Relaxed structures from a DFT study of interstitial H in amorphous In-Ga oxide (In:Ga = 3:1)

They can include metastable forms and reference structures, such as a clean host or a free molecule. Learned potentials proposed many of the starting structures, and made any amorphous part.

A periodic cell (Ga18HIn54O108, charge -1), relaxed in r2SCAN:
181
Lattice="13.272 0 0 0 13.272 0 0 0 13.272" pbc="T T T"
O 5.833 2.45 0.094
O 5.23 12.989 0.199
O 11.422 2.518 0.286
O 8.646 4.648 0.267
O 3.779 5.219 0.307
O 1.144 6.62 0.29
O 9.079 9.724 0.29
O 3.227 2.29 0.45
H 3.357 8.401 0.535
In 12.121 0.45 0.835
O 5.915 7.275 0.756
O 3.573 10.723 0.815
O 11.367 5.463 1.117
Ga 7.425 6.129 1.057
In 9.389 11.619 1.059
In 6.938 0.864 1.17
In 12.868 3.816 1.24
In 12.633 7.254 1.246
O 6.339 10.302 1.279
Ga 12.57 10.492 1.278
In 9.662 2.868 1.425
In 4.742 3.719 1.454
O 1.646 4.085 1.686
Ga 9.178 8.522 1.675
O 13.254 12.132 1.716
O 0.177 1.717 1.843
In 4.79 8.961 1.819
O 0.298 9.074 1.794
O 6.49 4.727 1.939
In 2.381 6.039 2.045
In 4.237 12.289 1.97
O 10.811 7.804 2.182
O 10.941 10.675 2.155
In 2.154 1.988 2.295
O 10.653 1.102 2.475
O 8.406 6.871 2.539
O 8.004 2.057 2.612
Ga 10.246 6.004 2.633
O 5.722 0.288 2.801
O 3.179 7.928 2.832
O 8.328 12.27 2.759
O 9.429 4.36 2.917
O 2.73 0.05 2.977
O 3.931 2.786 3.134
O 12.094 3.796 3.139
O 0.511 6.619 3.118
O 8.425 9.36 3.238
In 6.917 10.852 3.358
O 3.893 5.402 3.482
O 4.824 10.864 3.474
In 7.528 3.956 3.582
In 0.883 12.49 3.621
O 5.906 8.161 3.655
In 1.335 8.642 3.699
In 9.028 0.568 3.897
In 12.086 1.886 3.863
O 1.906 10.654 3.933
Ga 7.677 7.851 4.149
In 11.083 10.398 4.143
In 5.097 1.434 4.374
In 12.936 5.109 4.416
O 10.889 6.126 4.446
O 0.66 1.212 4.52
In 4.35 7.134 4.616
Ga 3.59 3.994 4.689
O 12.472 11.902 4.798
O 6.04 3.311 4.858
O 1.629 4.29 4.908
O 12.916 9.177 5.018
O 7.895 6.084 5.123
In 3.519 11.428 5.065
O 10.668 0.98 5.186
O 7.557 1.008 5.322
O 10.167 9.023 5.328
O 9.802 11.686 5.422
O 2.47 7.683 5.495
O 3.421 2.329 5.623
O 9.139 3.6 5.639
Ga 9.599 5.36 5.565
O 7.128 10.991 5.685
O 4.687 13.107 5.746
O 12.314 3.352 5.898
In 11.57 7.717 5.999
O 7.754 8.531 5.992
In 1.122 2.53 6.116
O 3.9 5.145 6.224
O 13.074 6.258 6.216
Ga 8.896 10.135 6.188
Ga 0.235 10.562 6.184
O 1.612 11.877 6.171
Ga 11.277 12.623 6.164
O 4.139 10.056 6.438
In 1.898 5.809 6.48
O 5.389 7.404 6.516
In 6.679 12.875 6.517
In 7.329 2.893 6.578
In 10.534 2.35 6.844
Ga 7.034 6.554 6.793
In 6.048 9.426 6.868
O 10.394 6.047 7.105
O 12.09 11.21 7.244
O 6.61 4.747 7.405
In 2.883 8.734 7.369
In 3.961 1.37 7.462
O 11.517 0.588 7.554
O 6.042 1.541 7.592
O 1.061 4.159 7.697
In 12.324 4.91 7.74
O 1.014 9.63 7.677
O 1.775 1.402 7.806
Ga 4.788 4.673 7.805
O 11.399 8.481 8.014
O 9.299 10.325 8.022
O 8.725 2.259 8.097
In 1.645 12.559 8.067
O 1.863 6.981 8.187
O 7.817 7.084 8.375
O 3.889 3.229 8.485
O 11.154 3.452 8.526
O 7.069 12.512 8.504
O 3.654 12.769 8.5
Ga 11.164 10.315 8.589
O 5.941 10.102 8.843
In 9.899 7.115 8.96
In 0.144 8.126 8.958
O 4.858 5.831 9.229
In 1.941 3.187 9.327
O 3.667 8.616 9.3
In 7.199 1.313 9.433
O 12.293 6.313 9.351
In 11.742 0.361 9.569
In 8.603 11.51 9.635
In 5.227 12.002 9.575
O 0.456 12.528 9.726
In 9.566 3.595 9.802
O 10.784 11.739 9.815
In 3.02 6.638 9.926
In 6.845 6.037 9.987
O 0.094 2.031 10.11
O 12.387 9.636 10.138
Ga 5.18 9.059 10.212
O 7.597 3.184 10.387
O 8.986 5.684 10.357
O 8.454 0.082 10.57
O 5.559 0.558 10.583
O 1.949 4.911 10.653
O 9.851 8.53 10.652
O 10.527 1.613 10.798
O 1.095 7.554 10.814
O 6.447 7.94 10.946
O 2.752 2.292 11.118
In 1.375 0.69 11.158
O 11.165 4.556 11.217
O 7.561 10.607 11.197
In 13.19 5.825 11.262
O 4.755 10.658 11.31
In 13.169 11.233 11.357
In 12.076 2.758 11.594
Ga 11.416 8.858 11.575
O 3.851 7.407 11.673
O 2.957 12.868 11.839
O 6.215 5.296 11.91
In 8.143 8.741 11.893
O 1.677 10.239 11.912
Ga 9.297 0.552 12.097
In 4.376 1.194 12.196
O 13.039 13.218 12.199
O 11.805 7.22 12.342
In 7.298 3.54 12.381
Ga 3.202 11.146 12.363
O 0.258 4.045 12.491
In 10.076 5.814 12.469
In 2.347 3.92 12.601
In 2.056 8.254 12.569
Ga 4.988 6.439 12.692
In 6.379 11.367 12.747
O 12.047 10.148 12.776
O 8.572 1.945 13.096
O 10.521 12.853 13.099
O 8.666 7.215 13.25
O 7.916 12.692 13.265

A periodic cell (Ga18HIn54O108, charge -1), relaxed in HSE06:
181
Lattice="13.272 0 0 0 13.272 0 0 0 13.272" pbc="T T T"
O 7.921 12.682 0.044
O 5.856 2.465 0.055
O 11.442 2.509 0.246
O 5.221 12.991 0.16
O 8.605 4.657 0.281
O 3.787 5.216 0.328
O 1.156 6.701 0.258
O 9.061 9.721 0.33
O 3.262 2.295 0.44
H 3.466 8.366 0.552
O 5.963 7.256 0.744
In 12.141 0.445 0.825
O 3.578 10.752 0.804
In 6.931 0.886 1.128
O 11.386 5.455 1.121
Ga 7.442 6.098 1.067
In 9.378 11.605 1.112
In 12.855 3.788 1.206
In 12.65 7.263 1.275
O 6.315 10.331 1.294
Ga 12.538 10.489 1.305
In 9.679 2.819 1.391
In 4.754 3.697 1.428
O 1.632 4.107 1.561
Ga 9.198 8.508 1.698
O 0.205 1.726 1.791
In 4.823 8.944 1.806
O 13.193 12.125 1.793
O 0.268 9.083 1.855
O 6.467 4.717 1.97
In 2.37 6.043 2.034
In 4.264 12.288 1.969
In 2.165 1.967 2.232
O 10.815 7.756 2.18
O 10.916 10.614 2.199
O 10.686 1.126 2.488
O 8.417 6.842 2.543
O 8.034 2.017 2.577
O 5.683 0.379 2.746
Ga 10.246 5.971 2.654
O 3.15 7.95 2.812
O 8.343 12.242 2.82
O 2.726 0.052 2.937
O 9.445 4.313 2.88
O 3.869 2.836 3.117
O 12.155 3.794 3.128
O 0.511 6.599 3.112
O 8.397 9.33 3.225
In 6.926 10.835 3.388
In 7.55 3.892 3.538
O 3.82 5.431 3.508
O 4.847 10.917 3.502
O 5.876 8.143 3.607
In 0.896 12.487 3.636
In 1.332 8.655 3.718
In 9.056 0.568 3.89
In 12.089 1.905 3.889
O 1.917 10.667 3.983
Ga 7.643 7.834 4.124
In 11.129 10.389 4.185
In 5.003 1.447 4.338
In 12.918 5.106 4.438
O 0.648 1.194 4.52
O 10.877 6.096 4.467
In 4.299 7.17 4.576
Ga 3.518 4.012 4.688
O 6.082 3.238 4.812
O 12.507 11.879 4.848
O 1.589 4.291 4.938
O 7.874 6.087 5.124
O 12.927 9.162 5.054
In 3.539 11.412 5.104
O 10.687 0.962 5.193
O 10.191 9.007 5.34
O 7.67 0.989 5.373
O 2.437 7.675 5.497
O 9.834 11.648 5.451
O 3.411 2.334 5.613
Ga 9.572 5.383 5.603
O 9.156 3.618 5.658
O 7.123 11.009 5.702
O 4.692 13.122 5.72
O 12.314 3.302 5.883
O 7.732 8.571 5.91
In 11.57 7.707 6.03
In 1.093 2.522 6.127
O 3.861 5.106 6.244
Ga 8.889 10.12 6.17
Ga 0.243 10.549 6.23
Ga 11.287 12.611 6.178
O 13.038 6.226 6.259
O 1.637 11.832 6.255
O 5.343 7.408 6.427
O 4.165 10.021 6.439
In 7.337 2.86 6.537
In 1.883 5.806 6.508
In 6.68 12.893 6.496
Ga 6.923 6.493 6.734
In 10.546 2.343 6.851
In 6.074 9.392 6.893
O 10.325 6.111 7.14
O 12.079 11.18 7.274
O 6.579 4.714 7.359
In 2.889 8.729 7.369
In 3.963 1.385 7.454
O 11.496 0.571 7.571
O 6.042 1.545 7.578
O 1.047 4.151 7.719
O 1.004 9.563 7.689
O 1.774 1.413 7.794
Ga 4.766 4.622 7.8
In 12.333 4.938 7.837
O 9.256 10.188 8.036
O 8.721 2.305 8.086
O 11.392 8.428 8.068
In 1.651 12.607 8.103
O 1.916 6.979 8.198
O 7.571 7.27 8.272
O 3.864 3.205 8.508
O 11.117 3.487 8.521
O 7.095 12.545 8.484
O 3.666 12.785 8.469
Ga 11.146 10.267 8.593
In 9.619 7.353 8.819
O 5.978 10.172 8.827
In 0.169 8.1 8.988
O 4.847 5.809 9.191
O 3.766 8.612 9.264
In 7.24 1.313 9.427
In 1.929 3.217 9.367
O 12.516 6.234 9.463
In 11.718 0.234 9.559
In 9.421 3.811 9.635
In 8.561 11.477 9.621
In 5.238 12.062 9.555
O 0.435 12.532 9.746
O 10.707 11.664 9.775
In 3.082 6.677 9.929
In 6.76 6.126 9.966
O 8.848 5.811 10.076
O 0.125 2.09 10.15
Ga 5.239 9.136 10.197
O 12.414 9.628 10.157
O 7.584 3.175 10.366
O 5.559 0.606 10.544
O 8.432 0.046 10.595
O 2.048 4.948 10.71
O 9.842 8.556 10.656
O 1.218 7.659 10.816
O 10.663 1.378 10.882
O 6.472 7.998 10.944
In 1.33 0.722 11.202
O 2.723 2.311 11.154
O 10.737 4.409 11.228
O 7.573 10.595 11.223
O 4.787 10.716 11.287
In 0.132 5.954 11.361
In 13.252 11.176 11.393
In 11.977 2.834 11.498
Ga 11.425 8.839 11.563
O 3.897 7.403 11.69
O 2.966 12.905 11.762
O 6.216 5.297 11.879
In 8.166 8.742 11.928
O 1.765 10.253 11.922
Ga 9.351 0.52 12.087
In 4.382 1.209 12.159
In 7.329 3.544 12.342
O 11.831 7.198 12.33
O 13.148 13.087 12.296
O 0.175 4.121 12.423
Ga 3.256 11.221 12.358
In 2.322 3.92 12.624
In 10.131 5.805 12.577
In 2.164 8.309 12.588
Ga 5.004 6.41 12.713
O 12.09 10.096 12.791
In 6.405 11.377 12.757
O 8.592 1.933 13.06
O 8.712 7.205 13.249
O 10.521 12.821 13.172

A periodic cell (Ga18HIn54O108, charge +1), relaxed in r2SCAN:
181
Lattice="13.272 0 0 0 13.272 0 0 0 13.272" pbc="T T T"
O 5.816 2.464 0.079
O 7.859 12.652 0.199
O 5.131 12.979 0.229
O 11.42 2.513 0.263
O 8.667 4.642 0.271
O 3.793 5.239 0.315
O 1.142 6.557 0.27
O 3.225 2.306 0.424
O 8.796 9.746 0.371
O 3.244 10.644 0.745
In 12.137 0.463 0.816
O 5.946 7.344 0.815
Ga 7.448 6.133 1.05
In 9.449 11.609 0.985
In 6.872 0.918 1.135
O 11.368 5.43 1.109
In 12.9 3.781 1.239
In 12.627 7.206 1.247
Ga 12.557 10.447 1.187
H 2.366 10.538 1.154
O 6.019 10.502 1.333
In 9.657 2.899 1.405
O 0.466 9.058 1.382
In 4.739 3.745 1.459
O 1.679 4.044 1.724
Ga 9.165 8.535 1.705
O 13.213 12.085 1.685
O 0.205 1.692 1.833
O 6.498 4.752 1.929
In 2.395 5.997 2.025
O 10.918 10.499 2.03
In 4.334 12.107 1.992
O 10.804 7.781 2.136
In 5.021 8.812 2.111
In 2.206 1.901 2.277
O 10.638 1.167 2.451
O 3.135 7.961 2.451
O 7.93 2.086 2.591
Ga 10.243 5.994 2.621
O 8.413 6.881 2.562
O 9.427 4.353 2.936
O 2.774 13.202 2.897
O 5.982 13.241 2.894
O 8.816 12.063 3.031
O 4.045 2.655 3.098
O 12.126 3.81 3.132
O 0.534 6.666 3.099
O 8.272 9.379 3.229
In 6.948 11.097 3.417
O 3.902 5.345 3.484
In 7.514 4.011 3.6
O 4.848 10.712 3.572
In 0.843 12.438 3.628
In 1.452 8.598 3.7
O 1.977 10.632 3.745
O 5.897 7.934 3.822
In 9.007 0.709 3.875
In 12.103 1.893 3.853
In 10.559 10.838 3.999
Ga 7.713 7.859 4.22
In 5.256 1.367 4.357
In 12.96 5.122 4.415
O 10.884 6.162 4.434
O 0.68 1.185 4.491
Ga 3.628 3.918 4.686
O 12.285 11.946 4.673
In 4.446 6.885 4.848
O 6.018 3.361 4.874
O 1.659 4.292 4.923
O 13.115 9.094 5.051
In 3.496 11.418 5.059
O 10.64 1.042 5.165
O 7.899 6.122 5.187
O 7.455 1.052 5.26
O 10.213 9.241 5.269
O 2.572 7.654 5.449
O 3.437 2.29 5.587
O 9.093 3.632 5.643
Ga 9.61 5.383 5.57
O 7.132 11.006 5.713
O 9.684 11.843 5.73
O 4.726 13.077 5.719
O 12.318 3.377 5.871
In 11.581 7.816 5.867
O 1.539 11.851 6.045
In 1.109 2.529 6.102
O 7.8 8.549 6.074
O 3.936 5.159 6.235
O 13.079 6.293 6.193
Ga 0.219 10.475 6.204
Ga 11.309 12.671 6.18
Ga 8.925 10.153 6.32
In 1.889 5.805 6.5
O 4.107 10.09 6.49
In 7.287 2.961 6.623
In 6.729 12.899 6.552
O 5.421 7.429 6.692
In 10.518 2.395 6.817
Ga 7.106 6.623 6.893
In 6.036 9.476 6.853
O 10.388 6.093 7.089
O 12.155 11.265 7.248
In 3.955 1.39 7.438
In 2.922 8.718 7.417
O 11.607 0.681 7.495
O 6.609 4.816 7.5
O 6.04 1.542 7.607
O 1.036 4.182 7.699
In 12.298 4.955 7.703
O 1.078 9.682 7.73
O 1.774 1.397 7.769
Ga 4.78 4.756 7.892
O 11.437 8.522 7.916
In 1.628 12.537 7.974
O 8.707 2.27 8.098
O 1.916 6.992 8.211
O 9.336 10.299 8.151
O 3.88 3.267 8.453
O 11.125 3.497 8.495
O 7.848 7.147 8.484
O 7.122 12.539 8.537
O 3.635 12.772 8.454
Ga 11.212 10.344 8.578
O 5.926 10.151 8.841
In 0.141 8.133 8.909
In 9.952 7.136 8.96
In 1.951 3.248 9.315
O 12.25 6.355 9.328
O 4.815 5.862 9.372
O 3.66 8.652 9.402
In 11.803 0.48 9.498
In 7.203 1.33 9.462
In 5.225 12.052 9.537
In 8.658 11.553 9.699
O 0.474 12.567 9.67
In 9.549 3.638 9.783
O 10.89 11.827 9.836
In 6.845 6.06 10.047
O 0.078 2.085 10.059
In 2.995 6.756 10.094
O 12.348 9.627 10.089
Ga 5.205 9.138 10.222
O 7.574 3.214 10.396
O 8.989 5.682 10.394
O 5.551 0.561 10.603
O 8.403 0.081 10.679
O 1.957 4.963 10.672
O 9.827 8.513 10.669
O 10.512 1.682 10.751
O 1.031 7.583 10.81
O 6.332 7.949 11.049
In 1.365 0.719 11.078
O 2.74 2.318 11.086
O 11.213 4.59 11.203
In 13.167 5.811 11.235
O 7.538 10.601 11.191
O 4.725 10.708 11.337
In 12.945 11.342 11.258
Ga 11.413 8.836 11.539
In 12.094 2.777 11.589
O 2.921 12.893 11.796
In 8.113 8.722 11.896
O 1.509 10.296 11.893
Ga 9.399 0.686 12.048
O 6.223 5.391 12.015
O 3.648 7.612 12.022
O 12.999 0.042 12.135
In 4.335 1.202 12.189
Ga 3.089 11.151 12.169
O 11.824 7.23 12.344
In 7.284 3.578 12.388
O 0.277 4.035 12.498
In 10.09 5.817 12.463
In 2.358 3.94 12.595
In 1.726 8.349 12.668
O 11.891 10.217 12.698
In 6.389 11.406 12.732
Ga 4.957 6.55 12.75
O 8.547 1.948 13.096
O 10.52 12.893 13.053
O 8.678 7.207 13.247

A periodic cell (Ga18HIn54O108, charge +1), relaxed in HSE06:
181
Lattice="13.272 0 0 0 13.272 0 0 0 13.272" pbc="T T T"
O 5.826 2.454 0.069
O 7.834 12.648 0.212
O 5.113 12.957 0.214
O 11.439 2.516 0.261
O 8.675 4.643 0.255
O 3.793 5.225 0.303
O 1.173 6.656 0.303
O 3.24 2.313 0.387
O 8.798 9.748 0.382
In 12.14 0.464 0.828
O 5.937 7.323 0.807
O 3.247 10.681 0.758
Ga 7.456 6.134 1.043
In 9.417 11.62 1.009
In 6.867 0.92 1.133
O 11.398 5.446 1.12
H 2.37 10.545 1.145
In 12.902 3.789 1.237
In 12.64 7.232 1.268
O 6.005 10.483 1.34
Ga 12.528 10.454 1.251
In 9.669 2.879 1.395
In 4.743 3.735 1.431
O 0.397 9.084 1.601
O 1.683 4.068 1.657
Ga 9.155 8.544 1.722
O 13.169 12.099 1.738
O 0.221 1.707 1.815
O 6.5 4.734 1.9
In 2.394 6.016 2.033
In 4.331 12.131 2.008
O 10.79 7.779 2.113
In 5.029 8.796 2.108
O 10.874 10.522 2.058
In 2.218 1.905 2.208
O 10.654 1.178 2.464
O 3.14 7.981 2.465
O 7.96 2.064 2.575
Ga 10.244 5.998 2.613
O 8.407 6.881 2.551
O 2.742 13.225 2.847
O 5.936 0.037 2.873
O 9.43 4.349 2.903
O 8.773 12.073 3.041
O 4.013 2.691 3.075
O 12.157 3.801 3.139
O 0.544 6.645 3.104
O 8.248 9.37 3.235
In 6.942 11.085 3.445
In 7.527 3.977 3.548
O 3.869 5.37 3.495
O 4.856 10.761 3.584
In 0.847 12.454 3.639
In 1.415 8.637 3.667
O 5.881 7.929 3.819
O 1.979 10.666 3.809
In 9.014 0.701 3.882
In 12.093 1.9 3.868
In 10.592 10.828 4.03
Ga 7.695 7.862 4.231
In 5.222 1.392 4.351
In 12.952 5.134 4.408
O 10.885 6.16 4.425
O 0.634 1.165 4.531
Ga 3.579 3.932 4.669
O 12.306 11.927 4.708
O 6.066 3.337 4.83
In 4.418 6.904 4.847
O 1.637 4.275 4.935
O 13.114 9.094 5.075
In 3.506 11.412 5.097
O 10.64 1.036 5.173
O 7.919 6.15 5.193
O 7.476 1.038 5.267
O 10.216 9.232 5.279
O 2.556 7.653 5.451
O 3.472 2.298 5.568
O 9.113 3.642 5.649
Ga 9.615 5.392 5.569
O 7.12 11.025 5.728
O 9.7 11.825 5.718
O 4.722 13.088 5.709
O 12.309 3.372 5.884
In 11.584 7.821 5.886
In 1.077 2.531 6.106
O 7.786 8.584 6.07
O 1.557 11.836 6.118
O 3.914 5.158 6.226
O 13.069 6.28 6.189
Ga 0.222 10.479 6.227
Ga 11.311 12.664 6.195
Ga 8.922 10.155 6.323
In 1.876 5.805 6.495
O 4.111 10.059 6.49
In 6.712 12.912 6.548
In 7.302 2.946 6.59
O 5.432 7.426 6.666
In 10.511 2.387 6.825
Ga 7.09 6.595 6.879
In 6.037 9.473 6.865
O 10.399 6.11 7.082
O 12.147 11.255 7.267
In 3.964 1.411 7.424
O 6.599 4.79 7.442
In 2.903 8.711 7.408
O 11.569 0.667 7.522
O 6.044 1.554 7.597
O 1.026 4.178 7.705
In 12.293 4.947 7.693
O 1.06 9.632 7.733
O 1.779 1.421 7.757
Ga 4.786 4.74 7.864
O 11.42 8.517 7.944
In 1.641 12.585 8.003
O 8.698 2.28 8.089
O 1.922 6.977 8.198
O 9.329 10.318 8.155
O 3.87 3.269 8.444
O 3.648 12.802 8.444
O 11.102 3.515 8.485
O 7.845 7.125 8.457
O 7.114 12.552 8.532
Ga 11.205 10.343 8.595
O 5.907 10.174 8.838
In 0.134 8.118 8.903
In 9.935 7.135 8.951
In 1.953 3.24 9.311
O 4.845 5.842 9.344
O 12.265 6.339 9.313
O 3.682 8.618 9.375
In 11.793 0.447 9.515
In 7.21 1.332 9.451
In 5.224 12.072 9.531
In 8.644 11.563 9.699
O 0.479 12.562 9.688
In 9.538 3.652 9.768
O 10.876 11.812 9.848
In 6.849 6.095 10.05
In 3.022 6.715 10.04
O 0.058 2.06 10.091
O 12.364 9.624 10.11
Ga 5.205 9.144 10.211
O 7.607 3.182 10.416
O 8.982 5.687 10.365
O 5.551 0.574 10.589
O 8.412 0.09 10.67
O 1.97 4.951 10.663
O 9.847 8.497 10.682
O 10.536 1.66 10.763
O 1.047 7.548 10.772
O 6.372 7.979 11.017
In 1.341 0.717 11.112
O 2.71 2.307 11.085
O 11.183 4.594 11.2
In 13.157 5.809 11.203
O 7.552 10.616 11.21
O 4.73 10.709 11.332
In 12.995 11.305 11.284
In 12.077 2.804 11.584
Ga 11.431 8.825 11.553
O 2.92 12.892 11.765
In 8.136 8.739 11.894
O 1.561 10.263 11.915
Ga 9.407 0.686 12.045
O 6.229 5.38 11.99
O 3.689 7.563 11.96
In 4.338 1.189 12.171
Ga 3.118 11.17 12.189
O 13.036 13.237 12.185
O 11.845 7.213 12.34
In 7.295 3.574 12.388
O 0.262 4.078 12.482
In 10.096 5.826 12.472
In 2.344 3.943 12.585
In 1.8 8.31 12.566
Ga 4.963 6.51 12.749
O 11.96 10.173 12.733
In 6.385 11.389 12.751
O 8.556 1.946 13.096
O 10.501 12.905 13.094
O 8.673 7.205 13.225

A periodic cell (Ga18HIn54O108, charge +1), relaxed in r2SCAN:
181
Lattice="13.272 0 0 0 13.272 0 0 0 13.272" pbc="T T T"
O 7.892 12.67 0.013
O 5.846 2.391 0.128
O 8.657 4.623 0.249
O 5.162 12.916 0.218
O 11.419 2.526 0.27
O 3.801 5.2 0.295
O 1.188 6.644 0.302
O 3.233 2.278 0.437
O 8.799 9.734 0.377
O 5.968 7.303 0.69
O 3.522 10.344 0.696
In 12.11 0.469 0.826
Ga 7.486 6.118 1.02
In 9.42 11.61 1.01
O 11.369 5.448 1.114
In 6.912 0.804 1.199
In 12.893 3.779 1.234
In 12.629 7.213 1.246
Ga 12.531 10.444 1.218
In 9.649 2.889 1.417
In 4.755 3.705 1.444
O 6.094 10.532 1.447
O 0.375 9.059 1.615
O 1.675 4.042 1.692
In 4.915 8.789 1.733
O 13.169 12.088 1.702
O 0.221 1.688 1.793
Ga 9.182 8.591 1.759
O 6.487 4.772 1.911
In 4.251 11.998 1.898
In 2.389 5.978 2.036
O 10.894 10.527 2.106
O 10.805 7.798 2.167
In 2.201 1.901 2.298
O 10.663 1.19 2.476
O 8.38 6.933 2.533
O 3.174 7.916 2.547
O 7.918 2.077 2.611
Ga 10.241 6.011 2.624
O 8.521 12.325 2.759
O 9.395 4.385 2.905
O 2.789 13.156 2.857
O 5.821 13.195 2.885
O 4.026 2.665 3.106
O 12.115 3.802 3.124
O 0.529 6.638 3.101
O 8.313 9.426 3.26
In 6.996 11.113 3.409
O 3.931 5.34 3.455
In 0.885 12.454 3.548
In 7.492 4.004 3.579
In 1.386 8.637 3.631
O 5.805 8.171 3.699
O 4.859 10.777 3.786
In 9.052 0.679 3.888
In 12.136 1.898 3.874
H 4.873 9.825 4.019
O 1.952 10.644 3.959
In 11.086 10.444 4.126
Ga 7.632 7.904 4.16
In 5.25 1.36 4.327
O 0.767 1.221 4.414
In 12.963 5.109 4.402
O 10.889 6.122 4.431
Ga 3.673 3.935 4.689
In 4.378 6.991 4.692
O 12.473 11.94 4.754
O 6.001 3.343 4.861
O 1.671 4.305 4.893
O 12.925 9.194 4.944
O 7.862 6.125 5.127
O 10.681 0.998 5.178
In 3.413 11.558 5.234
O 7.474 1.034 5.256
O 10.155 9.03 5.277
O 2.507 7.668 5.41
O 9.819 11.694 5.437
Ga 9.579 5.378 5.543
O 3.429 2.31 5.602
O 9.1 3.616 5.619
O 7.153 11.046 5.689
O 4.714 13.138 5.761
O 12.348 3.312 5.852
In 11.572 7.727 5.948
O 7.737 8.566 6.001
In 1.167 2.535 6.078
O 3.94 5.176 6.202
O 13.083 6.267 6.197
Ga 8.923 10.149 6.191
Ga 0.244 10.532 6.167
O 1.544 11.929 6.197
Ga 11.296 12.63 6.158
O 4.122 10.066 6.443
In 1.905 5.799 6.477
In 7.3 2.958 6.605
O 5.382 7.444 6.566
In 6.713 12.916 6.559
In 10.531 2.362 6.825
Ga 7.049 6.614 6.823
In 6.051 9.482 6.866
O 10.385 6.048 7.08
O 12.114 11.207 7.22
In 2.935 8.69 7.376
O 11.52 0.598 7.537
In 3.977 1.417 7.454
O 6.6 4.812 7.465
O 6.058 1.561 7.609
O 1.043 9.576 7.609
O 1.059 4.169 7.684
In 12.324 4.914 7.713
O 1.791 1.437 7.796
Ga 4.767 4.757 7.852
O 11.405 8.482 7.967
O 9.325 10.348 8.029
O 8.719 2.273 8.08
In 1.634 12.619 8.089
O 1.938 6.969 8.194
O 7.814 7.15 8.405
O 3.886 3.28 8.467
O 11.158 3.454 8.495
O 7.094 12.531 8.53
O 3.664 12.782 8.452
Ga 11.19 10.315 8.57
O 5.953 10.146 8.831
In 9.907 7.118 8.93
In 0.16 8.111 8.905
In 1.945 3.213 9.324
O 4.824 5.884 9.311
O 12.306 6.318 9.316
O 3.677 8.647 9.365
In 11.752 0.412 9.547
In 7.213 1.321 9.454
In 5.226 12.044 9.564
In 8.636 11.509 9.655
O 0.451 12.551 9.731
In 9.571 3.605 9.781
O 10.851 11.747 9.838
In 6.854 6.027 9.985
O 0.098 2.044 10.103
In 3.009 6.738 10.06
O 12.394 9.613 10.095
Ga 5.228 9.111 10.197
O 8.99 5.673 10.324
O 7.604 3.184 10.398
O 8.457 0.068 10.593
O 5.562 0.566 10.607
O 9.852 8.511 10.637
O 1.98 4.938 10.67
O 10.518 1.643 10.784
O 1.074 7.578 10.809
O 6.372 7.914 10.995
O 2.75 2.276 11.102
In 1.368 0.69 11.178
O 11.193 4.566 11.178
In 13.199 5.808 11.217
O 7.562 10.562 11.182
O 4.774 10.691 11.297
In 13.016 11.283 11.312
Ga 11.441 8.804 11.517
In 12.088 2.767 11.59
O 6.208 5.294 11.921
In 8.142 8.69 11.875
O 1.572 10.288 11.921
O 2.931 12.836 11.878
O 3.707 7.572 11.978
Ga 9.329 0.596 12.078
In 4.358 1.161 12.216
O 12.999 13.252 12.183
O 11.846 7.2 12.331
Ga 3.183 11.089 12.296
In 7.284 3.51 12.392
O 0.27 4.063 12.493
In 10.104 5.789 12.451
In 2.358 3.901 12.594
Ga 4.972 6.44 12.667
In 1.833 8.37 12.655
O 11.937 10.144 12.729
In 6.405 11.349 12.736
O 8.568 1.925 13.115
O 10.523 12.857 13.074
O 8.699 7.174 13.197
